Relaxed structures: amorphous Hf48Al21Ge19Zr12 oxide

A learned potential made each cell by melting and quenching, and DFT then relaxed it at 0 K.

A cell of the glass, with its volume free (Al8Ge7Hf17O68Zr4), relaxed in r2SCAN+rVV10:
104
Lattice="10.6995 0 0 0 10.6995 0 0 0 10.6995" pbc="T T T"
O 2.078 9.066 0.406
Zr 9.362 10.63 0.436
O 9.71 4.089 0.633
Hf 0.926 4.897 0.606
Hf 2.928 0.354 0.83
O 8.046 6.197 0.753
O 4.496 9.691 0.921
Hf 6.144 5.264 1.029
O 2.967 5.326 1.157
Al 8.737 7.806 1.162
O 10.344 8.715 1.153
O 5.6 7.127 1.348
O 7.858 9.322 1.344
O 6.462 0.854 1.437
O 3.672 2.035 1.43
Hf 3.688 7.778 1.358
O 0.638 0.378 1.532
O 1.281 3.244 1.783
O 7.352 3.698 1.796
O 9.077 1.409 1.899
Ge 7.452 1.993 2.231
Al 1.054 9.326 2.239
O 0.123 5.679 2.341
Hf 6.088 9.68 2.315
Hf 8.962 5.019 2.377
O 2.007 7.712 2.44
Hf 3.168 3.57 2.595
O 5.067 4.805 2.723
O 2.533 10.283 2.792
Hf 0.218 1.928 2.931
O 8.685 7.075 2.924
O 4.56 8.503 3.238
O 9.504 3.426 3.653
O 5.256 0.219 3.752
Zr 1.05 6.705 3.82
O 2.004 2.244 3.933
O 2.263 5.007 3.926
O 0.314 8.858 3.853
O 7.298 1.999 4.006
O 4.55 2.913 4.143
O 7.424 4.952 4.196
O 7.325 9.27 4.19
Ge 5.614 4.367 4.388
Hf 3.649 9.835 4.407
O 10.566 0.761 4.518
Al 5.598 1.586 4.948
Zr 8.483 7.508 4.899
Ge 8.128 3.399 4.965
O 10.148 6.204 5.094
O 2.499 7.077 5.29
O 4.684 5.456 5.45
Ge 0.18 9.991 5.374
Al 2.577 2.125 5.564
Al 2.874 5.3 5.555
O 3.945 1.009 5.713
O 6.612 7.466 5.741
O 6.373 3.271 5.775
Ge 6.477 9.436 5.782
O 9.646 8.829 5.929
O 1.916 9.57 5.877
O 4.728 9.331 6.107
O 6.528 0.584 6.155
O 2.608 3.696 6.262
O 9.097 3.796 6.347
Al 5.566 6.415 6.662
Hf 10.169 5.354 6.982
O 2.01 1.369 7.088
Hf 2.218 7.863 7.124
O 10.412 0.001 7.188
O 1.538 5.693 7.155
O 8.828 6.927 7.276
O 7.477 9.404 7.291
O 4.211 7.178 7.476
O 6.568 5.367 7.627
Hf 3.684 0.344 7.786
Al 2.099 4.078 7.955
O 0.348 3.192 8.12
Hf 9.36 9.067 8.064
Hf 6.822 0.504 8.225
O 5.059 1.749 8.277
O 3.899 4.563 8.276
O 0.573 8.041 8.253
O 3.074 9.152 8.414
Hf 0.655 1.146 8.576
O 7.572 2.379 8.56
Zr 5.798 3.728 8.577
O 5.271 9.981 8.841
O 9.634 5.226 8.901
Ge 4.677 8.222 8.933
Hf 7.881 6.377 9.11
O 6.256 7.498 9.239
O 8.29 10.482 9.378
O 2.485 0.836 9.531
Hf 9.125 3.38 9.484
O 0.05 9.989 9.636
O 1.988 4.295 9.708
O 7.314 4.493 9.873
O 9.037 7.939 9.853
O 9.997 1.67 10.034
Al 3.506 5.211 10.023
O 3.731 7.072 10.047
Ge 0.675 8.358 10.181
O 4.97 4.315 10.462
O 0.824 6.682 10.509

A cell of the glass, with its volume free (Al6Ge7Hf17O65Zr4), relaxed in r2SCAN+rVV10:
99
Lattice="10.6517 0 0 0 10.6517 0 0 0 10.6517" pbc="T T T"
O 7.671 0.782 0.117
O 5.146 5.723 0.16
Ge 2.342 6.363 0.254
O 8.314 7.817 0.646
O 0.662 6.719 0.778
O 1.089 0.283 0.924
O 3.28 9.674 1.05
O 2.898 2.836 1.222
O 7.788 3.246 1.249
O 10.343 4.161 1.454
Zr 0.88 2.292 1.711
O 7.136 5.587 1.725
O 2.872 6.087 1.901
O 5.711 7.904 1.945
O 7.318 9.806 2.019
Hf 5.223 9.863 1.951
Hf 7.83 1.308 2.052
O 9.772 1.496 2.176
Ge 8.597 4.562 2.256
Ge 2.065 10.244 2.286
O 5.57 1.146 2.352
Hf 5.001 5.97 2.4
O 5.037 4.039 2.608
Zr 7.769 7.638 2.595
Zr 0.808 5.675 2.69
O 9.384 6.167 2.686
O 2.248 1.195 3.096
O 1.014 9.174 3.168
Zr 4.257 2.467 3.326
O 1.132 3.739 3.385
O 3.712 9.646 3.396
O 8.528 3.784 3.809
O 6.614 6.579 3.989
O 8.138 0.987 4.113
O 8.812 8.627 4.147
O 4.08 6.35 4.169
O 0.722 6.621 4.323
O 5.55 2.24 4.752
Hf 0.196 8.449 4.839
Al 8.536 2.504 4.921
Al 8.343 10.131 4.999
Ge 3.537 9.42 5.087
Hf 1.29 3.134 5.24
O 3.251 3.471 5.196
Ge 5.428 6.71 5.283
O 10.072 2.378 5.817
O 4.72 8.324 5.77
O 2.024 9.008 5.817
O 9.929 10.145 5.806
O 1.672 1.28 5.936
O 6.835 10.37 5.895
O 4.214 0.116 5.964
Al 6.158 1.419 6.101
O 1.257 4.853 6.365
O 7.651 2.395 6.467
O 5.222 5.502 6.534
O 8.904 5.815 6.602
O 6.773 7.643 6.576
Al 0.109 0.759 6.688
O 0.354 7.513 6.769
Hf 3.381 4.695 6.867
Ge 10.582 5.736 7.2
Hf 5.771 9.37 7.36
Hf 3.077 1.001 7.456
O 3.11 6.663 7.544
Ge 7.783 6.683 7.648
O 5.256 1.419 7.679
Al 8.925 2.721 7.718
O 2.662 2.92 7.868
Hf 1.924 8.261 7.91
O 1.286 10.571 7.911
O 10.093 4.026 8.045
O 9.805 1.23 8.146
O 3.717 9.552 8.276
O 7.107 10.404 8.492
O 8.619 7.867 8.614
O 4.237 4.547 8.69
O 6.777 5.679 8.692
O 0.378 6.239 8.877
Hf 4.815 6.46 8.958
O 5.933 8.193 9.046
O 7.763 3.044 9.064
Hf 6.489 1.569 9.37
O 3.183 1.049 9.592
O 0.959 8.821 9.592
Hf 0.252 0.282 9.698
O 3.203 7.491 9.915
Hf 3.405 3.098 9.987
Hf 10.587 4.386 9.992
Al 3.733 10.067 10.029
Hf 9.952 7.654 10.107
O 2.015 4.752 10.214
O 9.421 9.727 10.167
O 0.469 2.394 10.253
O 8.888 5.387 10.289
Hf 7.404 9.38 10.251
O 5.415 2.936 10.352
Hf 6.943 4.592 10.475
O 5.416 10.26 10.575

A cell of the glass, with its volume free (Al8Ge6Hf16O64Zr4), relaxed in r2SCAN+rVV10:
98
Lattice="10.5501 0 0 0 10.5501 0 0 0 10.5501" pbc="T T T"
O 6.012 7.336 0.004
O 3.128 7.819 0.093
Al 0.718 0.869 0.58
O 9.362 0.699 0.674
O 4.769 9.792 0.847
O 7.797 5.557 0.895
Al 7.629 7.44 0.922
Hf 4.747 1.29 0.983
Al 9.143 4.404 1.014
O 0.185 5.163 1.059
O 6.576 2.343 1.295
O 7.228 9.372 1.331
Hf 2.304 3.665 1.359
O 0.995 2.322 1.545
O 4.741 5.341 1.589
Ge 0.248 6.843 1.595
Zr 2.609 9.159 1.559
O 0.627 9.989 1.782
O 9.227 7.794 1.875
Al 6.439 5.388 2.108
O 3.07 0.468 2.171
Hf 9.207 9.913 2.223
O 3.889 2.775 2.466
O 8.646 3.609 2.531
O 1.642 7.431 2.499
Al 5.848 9.401 2.531
O 6.834 7.044 2.582
O 5.527 0.604 2.942
O 4.259 8.577 2.952
O 2.213 4.638 3.15
Hf 6.828 2.221 3.386
O 6.12 4.209 3.355
O 10.153 6.123 3.428
O 8.29 0.71 3.476
O 7.068 9.076 3.887
Hf 3.587 1.037 4.002
Hf 4.181 4.252 3.981
Hf 8.38 7.355 3.984
O 9.721 9.17 4.149
Zr 9.141 4.31 4.355
O 3.585 6.164 4.422
Hf 1.417 6.095 4.5
O 1.717 0.422 4.699
O 0.28 3.328 4.661
O 5.229 2.277 4.798
O 7.781 5.716 4.769
Hf 3.834 8.059 4.816
O 7.928 2.829 5.021
Ge 8.183 10.011 5.034
O 3.026 2.71 5.163
O 1.814 8.039 5.239
O 4.155 10.062 5.211
O 10.225 5.891 5.846
Ge 1.461 3.123 5.881
O 8.222 8.267 5.89
Zr 0.72 9.903 5.904
O 6.837 0.329 6.045
O 9.397 0.369 6.055
O 4.76 4.511 6.057
O 1.942 4.846 6.154
O 5.305 7.927 6.164
Al 4.557 2.698 6.523
Zr 7.93 1.926 6.801
Al 6.925 7.65 6.886
Hf 5.162 9.957 6.97
O 0.919 2.064 7.164
O 9.131 3.689 7.276
O 4.375 1.153 7.385
Ge 5.851 4.84 7.407
Ge 9.903 5.282 7.441
O 7.077 6.005 7.388
O 2.162 10.185 7.449
O 6.253 3.085 7.482
O 3.212 3.17 7.76
O 2.597 6.954 8.017
O 6.749 9.024 7.978
O 0.222 8.785 8.081
Hf 2.558 5.005 8.235
O 0.592 4.456 8.476
Hf 2.531 1.389 8.586
O 8.788 1.509 8.553
O 9.246 6.374 8.591
Al 10.176 2.81 8.668
O 4.732 5.289 8.705
O 4.323 9.274 8.729
Hf 2.25 8.689 8.899
Ge 9.79 7.909 9.216
O 0.778 1.812 9.569
O 6.23 0.766 9.848
Hf 6.134 9.268 9.892
O 8.322 8.387 10.003
O 9.067 3.392 10.143
O 2.672 4.94 10.295
O 2.038 10.299 10.254
Hf 7.928 1.736 10.398
O 3.413 2.167 10.366
Hf 4.306 6.248 10.48
O 0.511 7.673 10.464

A cell of the glass, with its volume free (Al8Ge6Hf17O66Zr4), relaxed in r2SCAN+rVV10:
101
Lattice="10.4735 0 0 0 10.4735 0 0 0 10.4735" pbc="T T T"
Hf 7.601 2.225 0.107
O 9.698 5.066 0.132
O 6.19 8.215 0.062
O 0.733 8.556 0.181
O 1.294 3.629 0.284
O 9.305 0.087 0.5
O 4.137 4.98 0.646
Ge 2.296 2.287 0.713
O 6.709 0.46 0.762
O 1.313 0.821 0.841
O 9.404 2.639 0.803
O 1.732 6.08 0.974
O 8.403 8.179 0.982
O 7.209 5.774 1.1
Al 3.487 6.554 1.425
O 3.969 10.338 1.581
Al 6.742 7.432 1.652
Zr 5.738 4.526 1.875
Hf 0.215 4.935 1.92
Ge 5.638 10.447 2.045
Hf 10.103 1.089 2.076
O 6.959 2.779 2.076
O 2.979 2.314 2.315
O 5.186 6.611 2.341
Ge 9.246 8.165 2.53
O 6.118 8.885 2.624
O 3.027 7.738 2.738
O 0.124 7.115 2.813
O 0.52 3.064 2.881
O 7.892 7.219 3.211
O 9.335 9.777 3.188
Hf 2.996 0.364 3.286
O 1.727 5.293 3.368
O 1.037 0.439 3.496
O 5.599 0.949 3.495
O 4.324 4.219 3.465
O 9.347 4.818 3.609
O 9.053 1.706 3.88
Hf 2.375 3.491 3.922
O 6.737 4.604 3.901
Zr 6.989 2.394 4.027
Hf 4.822 7.959 4.071
Hf 1.753 7.129 4.212
Al 8.037 5.834 4.339
Al 9.787 3.325 4.506
O 3.17 1.744 4.706
O 3.371 9.362 4.654
O 3.671 6.579 4.992
Hf 10.204 10.463 5.105
Hf 5.103 4.996 5.249
O 6.265 6.689 5.193
O 0.855 8.727 5.3
O 6.026 9.107 5.355
O 5.642 2.799 5.5
O 0.765 3.232 5.518
O 8.238 3.358 5.628
O 3.216 4.214 5.765
O 8.685 6.746 5.765
O 0.986 6.271 6.037
Al 7.364 7.988 5.999
O 8.788 9.259 6.121
O 1.328 0.687 6.331
Hf 3.87 2.353 6.443
O 6.85 0.705 6.64
O 9.479 1.283 6.639
Zr 2.433 9.515 6.703
O 4.123 0.383 6.811
Ge 5.593 9.807 6.968
Al 0.594 2.217 7.217
Zr 7.152 2.763 7.233
Hf 10.116 7.434 7.187
O 5.824 4.387 7.253
Hf 1.787 4.883 7.297
O 4.154 8.426 7.29
Al 8.411 0.1 7.413
O 2.397 2.815 7.706
O 6.767 8.552 7.719
O 0.977 8.858 7.919
O 0.17 3.942 7.987
O 5.064 2.271 8.232
O 3.417 5.504 8.296
O 8.747 6.777 8.486
O 0.977 6.419 8.606
O 9.204 9.507 8.63
O 2.57 0.027 8.843
O 7.693 1.03 8.908
O 8.264 3.557 8.932
Ge 4.097 0.879 9.032
O 0.204 1.697 8.969
Hf 4.959 7.714 9.016
O 5.321 10.071 8.98
O 5.92 5.994 9.15
Hf 4.691 4.294 9.168
Hf 0.525 10.231 9.532
Al 10.258 3.4 9.676
Hf 7.92 5.482 9.674
Hf 7.721 9.534 10.025
Ge 1.567 7.167 10.072
O 3.761 2.207 10.217
O 3.377 7.54 10.279
O 6.252 3.694 10.38

A cell of the glass, with its volume free (Al6Ge7Hf16O65Zr5), relaxed in r2SCAN+rVV10:
99
Lattice="10.7099 0 0 0 10.7099 0 0 0 10.7099" pbc="T T T"
Al 0.3 4.946 0.043
Zr 5.644 3.348 0.207
O 1.169 1.662 0.301
O 0.725 6.759 0.444
O 7.481 4.746 0.595
O 5.881 8.639 0.581
Hf 7.946 9.829 0.772
Hf 9.981 1.909 1.207
Hf 2.296 3.079 1.544
O 1.506 8.913 1.494
O 0.613 4.377 1.725
O 8.488 0.737 2.015
O 6.177 3.093 2.023
O 6.857 6.893 2
Ge 0.256 7.525 1.959
O 9.552 8.632 2.11
O 3.398 4.601 2.193
Al 7.501 4.202 2.3
O 9.074 3.422 2.505
Hf 5.446 8.347 2.513
O 0.68 2.06 2.677
O 9.749 6.173 2.706
O 7.138 9.511 2.711
O 3.325 1.868 2.765
O 3.747 7.418 2.977
O 4.152 9.957 2.983
Ge 10.341 4.516 3.268
O 1.279 7.216 3.437
Hf 2.348 9.022 3.433
Zr 8.32 7.671 3.489
Ge 4.357 0.887 3.677
Hf 2.864 5.724 3.664
O 7.439 5.156 3.803
O 6.006 1.178 3.94
Hf 7.812 0.365 4.062
O 1.248 4.452 4.149
Al 0.521 1.357 4.237
O 6.244 7.665 4.309
O 1.345 10.546 4.331
O 9.503 1.354 4.465
Ge 6.224 5.96 4.727
O 4.681 5.232 4.793
O 8.442 9.38 4.915
O 9.696 4.133 5.012
O 9.12 7.101 5.204
O 3.749 0.599 5.367
O 2.665 8.678 5.424
O 3.379 3.264 5.675
O 2.594 5.882 5.768
O 0.745 2.025 5.889
O 7.611 1.122 6.101
Hf 9.236 2.353 6.297
Hf 1.179 4.107 6.305
O 6.943 6.088 6.308
Al 3.856 4.815 6.435
Al 9.186 8.689 6.406
O 0.246 9.008 6.446
Ge 4.093 1.909 6.533
Hf 9.047 5.498 6.455
Zr 1.878 10.411 6.525
O 0.287 5.964 6.563
Zr 1.637 7.463 6.78
O 7.957 3.771 7.03
O 5.489 2.36 7.395
O 10.28 3.813 7.563
O 8.929 7.33 7.646
O 2.916 1.249 7.654
O 4.656 5.659 7.716
O 8.679 9.918 7.748
O 2.586 4.3 7.771
Al 6.252 6.286 7.868
O 2.468 9.066 7.948
O 5.409 10.35 7.851
Hf 6.88 0.958 8.042
O 9.023 1.633 8.303
O 0.807 0.401 8.439
O 1.734 6.785 8.731
Ge 9.852 10.702 8.818
O 7.36 5.492 8.941
O 6.053 7.662 8.887
Hf 8.56 3.804 9.084
Ge 9.526 7.378 9.302
Zr 3.216 5.535 9.372
O 10.637 8.753 9.372
O 9.848 5.649 9.55
Hf 5.073 9.294 9.483
Hf 2.474 1.208 9.639
O 6.959 2.587 9.567
O 6.757 10.573 10.003
O 3.674 7.552 10.131
Hf 1.922 8.457 10.059
O 3.227 10.183 10.184
O 1.959 4.362 10.409
O 9.894 3.363 10.529
O 5.008 5.24 10.468
O 8.318 7.899 10.487
O 9.499 0.193 10.556
O 3.777 2.426 10.654
Hf 6.669 6.55 10.703

A cell of the glass, with its volume free (Al8Ge6Hf17O66Zr4), relaxed in r2SCAN+rVV10:
101
Lattice="10.5962 0 0 0 10.5962 0 0 0 10.5962" pbc="T T T"
O 0.955 10.274 0.044
O 3.772 7.948 0.145
Al 7.648 9.689 0.218
O 7.065 0.785 0.313
O 9.373 9.127 0.258
Ge 4.381 6.37 0.45
Al 1.745 1.12 0.584
O 9.009 4.126 0.603
O 2.876 5.4 0.696
Al 5.615 1.785 0.809
O 0.555 2.347 1.014
O 1.09 7.644 0.951
Al 4.83 9.128 0.962
O 4.316 3.138 1.245
O 8.334 6.578 1.179
Ge 0.309 9.111 1.245
O 4.612 0.249 1.37
O 0.588 5.259 1.352
O 5.685 5.849 1.513
O 6.67 3.011 1.651
O 7.57 9.109 1.998
Al 5.467 4.179 2.152
O 2.168 1.084 2.262
O 5.214 8.241 2.455
Ge 1.959 5.477 2.562
Hf 9.569 5.613 2.582
Hf 7.002 7.209 2.712
O 9.567 1.268 2.821
O 2.79 9.277 2.789
O 3.301 6.566 2.916
O 10.538 9.362 2.894
Ge 3.611 0.329 3.045
Hf 8.12 2.749 2.976
O 2.166 3.808 3.152
O 7.527 5.024 3.164
O 7.121 0.985 3.284
Hf 0.746 2.294 3.363
O 9.879 3.787 3.387
Zr 8.573 10.128 3.437
O 4.6 1.755 3.595
O 0.691 6.289 3.591
O 8.882 7.297 3.696
Ge 3.846 8.147 3.687
O 4.938 4.357 3.786
O 4.588 9.976 4.311
O 6.193 7.027 4.608
O 2.136 1.482 4.677
Zr 0.121 7.906 4.698
O 7.424 2.917 4.867
Hf 3.722 3.125 4.929
Hf 5.987 0.802 4.973
O 7.164 9.749 4.954
Zr 6.458 5 5.088
O 9.601 9.592 5.205
O 10.279 1.935 5.376
O 3.772 7.675 5.43
O 1.52 9.085 5.621
O 2.389 4.365 5.692
O 8.307 5.02 6.049
Hf 1.085 0.521 6.195
O 4.43 1.473 6.203
O 5.265 3.767 6.191
O 0.205 6.786 6.333
Al 5.378 7.564 6.281
Hf 8.811 2.975 6.406
Hf 8.234 9.703 6.737
O 7.567 1.038 6.763
O 5.827 5.995 6.889
O 6.538 8.643 7.139
Hf 2.409 8.088 7.234
O 1.765 2.033 7.355
Hf 1.671 4.118 7.439
O 10.223 4.177 7.385
O 10.152 0.069 7.474
Hf 9.257 6.082 7.495
O 2.518 10.199 7.602
O 9.142 8.126 7.798
O 7.381 3.212 7.876
O 4.294 8.082 7.879
Hf 3.653 1.236 8.039
Hf 5.781 4.423 8.129
O 3.664 3.472 8.19
O 2.211 5.993 8.211
O 5.352 0.19 8.55
Al 5.605 9.048 8.597
O 1.121 8.159 8.836
Hf 7.25 1.456 8.93
O 7.508 5.586 8.882
Hf 10.203 9.447 8.993
O 8.058 10.107 8.962
O 9.31 2.076 9.346
O 9.943 6.047 9.47
O 5.577 2.553 9.666
O 1.204 3.966 9.658
O 4.741 5.269 9.703
O 2.889 1.644 9.996
Zr 1.242 6.333 10.036
Hf 3.368 3.639 10.181
Ge 10.251 3.164 10.344
Al 8.438 5.598 10.341
O 6.127 8.822 10.324
